Relaxed crystal structures

CoZr2S4 (Cm), relaxed in r2SCAN:
{"group": "Cm", "cell": {"a": 13.263, "b": 3.669, "c": 6.32, "beta": 117.77}, "sites": [["Co", "2a", 0, 0, 0], ["Zr", "2a", 0.1777, 0, 0.4995], ["Zr", "2a", 0.6751, 0, 0.011], ["S", "2a", 0.0517, 0, 0.7096], ["S", "2a", 0.3037, 0, 0.2955], ["S", "2a", 0.5441, 0, 0.2108], ["S", "2a", 0.8033, 0, 0.7916]]}

Rb3CoS3 (P63/m), relaxed in r2SCAN:
{"group": "P6_3/m", "cell": {"a": 9.324, "c": 6.694}, "sites": [["Rb", "6h", 0.3769, 0.2807, 0.25], ["Co", "2c", "1/3", "2/3", 0.25], ["S", "6h", 0.1194, 0.4242, 0.25]]}

Na4CoS4 (P-421c), relaxed in r2SCAN:
{"group": "P-42_1c", "cell": {"a": 7.649, "c": 6.804}, "sites": [["Na", "8e", 0.4113, 0.1988, 0.9654], ["Co", "2a", 0, 0, 0], ["S", "8e", 0.0845, 0.2254, 0.1791]]}

Rb4CoS4 (P-421c), relaxed in r2SCAN:
{"group": "P-42_1c", "cell": {"a": 8.672, "c": 7.797}, "sites": [["Rb", "8e", 0.4208, 0.2037, 0.9611], ["Co", "2a", 0, 0, 0], ["S", "8e", 0.0741, 0.1996, 0.1574]]}

Cs3CoS3 (Cmcm), relaxed in r2SCAN:
{"group": "Cmcm", "cell": {"a": 11.061, "b": 13.803, "c": 7.049}, "sites": [["Cs", "8g", 0.3064, 0.3809, 0.25], ["Cs", "4c", 0, 0.6176, 0.25], ["Co", "4c", 0, 0.2148, 0.25], ["S", "4c", 0, 0.3708, 0.25], ["S", "8g", 0.1699, 0.1416, 0.25]]}

Rb5Co2S5 (P21/m), relaxed in r2SCAN:
{"group": "P2_1/m", "cell": {"a": 9.664, "b": 6.611, "c": 12.928, "beta": 111.62}, "sites": [["Rb", "2e", 0.0724, 0.25, 0.127], ["Rb", "2e", 0.4177, 0.25, 0.3563], ["Rb", "2e", 0.6074, 0.25, 0.8958], ["Rb", "2e", 0.7497, 0.25, 0.2334], ["Rb", "2e", 0.8905, 0.25, 0.5952], ["Co", "2e", 0.2011, 0.25, 0.9017], ["Co", "2e", 0.2969, 0.25, 0.596], ["S", "2e", 0.1225, 0.25, 0.4352], ["S", "2e", 0.2486, 0.25, 0.7447], ["S", "2e", 0.3788, 0.25, 0.0618], ["S", "2e", 0.527, 0.25, 0.6227], ["S", "2e", 0.9654, 0.25, 0.8616]]}

Cs3CoS3 (Cmcm), relaxed in PBEsol:
{"group": "Cmcm", "cell": {"a": 10.893, "b": 13.583, "c": 6.883}, "sites": [["Cs", "8g", 0.3054, 0.3801, 0.25], ["Cs", "4c", 0, 0.6182, 0.25], ["Co", "4c", 0, 0.215, 0.25], ["S", "4c", 0, 0.3716, 0.25], ["S", "8g", 0.1709, 0.1415, 0.25]]}

Cs3CoS3 (C2/c), relaxed in r2SCAN:
{"group": "C2/c", "cell": {"a": 11.214, "b": 13.673, "c": 7.088, "beta": 108.69}, "sites": [["Cs", "4e", 0, 0.1441, 0.25], ["Cs", "8f", 0.1863, 0.3976, 0.1868], ["Co", "4e", 0, 0.7381, 0.25], ["S", "4e", 0, 0.894, 0.25], ["S", "8f", 0.1349, 0.3378, 0.6485]]}
